Relaxed structures: Mg2NiAg

One point defect at a time was put into Mg2NiAg: Ni vacancy; Ag-on-Ni antisite. The perfect cell has 32 atoms. Its lattice was held, and the atoms relaxed.

Mg2NiAg (P4/mmm), relaxed in PBEsol:
{"group": "P4/mmm", "cell": {"a": 3.068, "c": 6.653}, "sites": [["Ag", "1d", 0.5, 0.5, 0.5], ["Mg", "2g", 0, 0, 0.2232], ["Ni", "1c", 0.5, 0.5, 0]]}

A neutral Ni vacancy in Mg2NiAg (P4/mmm), 32-atom cell, relaxed in r2SCAN:
{"group": "I4/mmm", "cell": {"a": 8.708, "c": 13.39}, "sites": [["Ag", "4d", 0, 0.5, 0.25], ["Ag", "4e", 0, 0, 0.2531], ["Ag", "8f", 0.25, 0.25, 0.25], ["Mg", "16n", 0, 0.2484, 0.1093], ["Mg", "16n", 0, 0.2506, 0.3885], ["Ni", "2b", 0, 0, 0.5], ["Ni", "4c", 0, 0.5, 0], ["Ni", "8h", 0.2436, 0.2436, 0.5]]}

A neutral Ni vacancy in Mg2NiAg (P4/mmm), 32-atom cell, relaxed in PBEsol:
{"group": "I4/mmm", "cell": {"a": 8.678, "c": 13.307}, "sites": [["Ag", "4d", 0, 0.5, 0.25], ["Ag", "4e", 0, 0, 0.2531], ["Ag", "8f", 0.25, 0.25, 0.25], ["Mg", "16n", 0, 0.248, 0.1098], ["Mg", "16n", 0, 0.2508, 0.3877], ["Ni", "2b", 0, 0, 0.5], ["Ni", "4c", 0, 0.5, 0], ["Ni", "8h", 0.2434, 0.2434, 0.5]]}

A neutral Ag-on-Ni antisite in Mg2NiAg (P4/mmm), 32-atom cell, relaxed in r2SCAN:
{"group": "I4/mmm", "cell": {"a": 8.708, "c": 13.39}, "sites": [["Ag", "2a", 0, 0, 0], ["Ag", "4d", 0, 0.5, 0.25], ["Ag", "4e", 0, 0, 0.2504], ["Ag", "8f", 0.25, 0.25, 0.25], ["Mg", "16n", 0, 0.2487, 0.3894], ["Mg", "16n", 0, 0.258, 0.1142], ["Ni", "2b", 0, 0, 0.5], ["Ni", "4c", 0, 0.5, 0], ["Ni", "8h", 0.2499, 0.2499, 0.5]]}

A neutral Ag-on-Ni antisite in Mg2NiAg (P4/mmm), 32-atom cell, relaxed in PBEsol:
{"group": "I4/mmm", "cell": {"a": 8.678, "c": 13.307}, "sites": [["Ag", "2a", 0, 0, 0], ["Ag", "4d", 0, 0.5, 0.25], ["Ag", "4e", 0, 0, 0.2501], ["Ag", "8f", 0.25, 0.25, 0.25], ["Mg", "16n", 0, 0.2487, 0.3888], ["Mg", "16n", 0, 0.2577, 0.1148], ["Ni", "2b", 0, 0, 0.5], ["Ni", "4c", 0, 0.5, 0], ["Ni", "8h", 0.2498, 0.2498, 0]]}
